Relaxed surfaces of Lu2RuAl (P4/mmm)

Miller indices refer to the conventional cell with roughly a = 3.4 Å, c = 6.8 Å. A slab's termination, or an adsorbate's site, needn't be the most stable one. Unless it was free, the lattice is the bulk crystal's, which may come from another functional.

A (001) slab with Lu2Ru beyond the crystal's formula (AlLu4Ru2), relaxed in r2SCAN:
7
Lattice="3.4025 0 0 0 3.4025 0 0 0 25.3081" pbc="T T F"
Lu 0 0 7.618
Ru 1.701 1.701 9.118
Lu 0 0 10.76
Al 1.701 1.701 12.654
Lu 0 0 14.548
Ru 1.701 1.701 16.191
Lu 0 0 17.69
